Relaxed crystal structures

Na3LaO3 (Pm-3m), relaxed in r2SCAN+rVV10:
{"group": "Pm-3m", "cell": {"a": 4.852}, "sites": [["Na", "3c", 0, 0.5, 0.5], ["La", "1a", 0, 0, 0], ["O", "3d", 0.5, 0, 0]]}
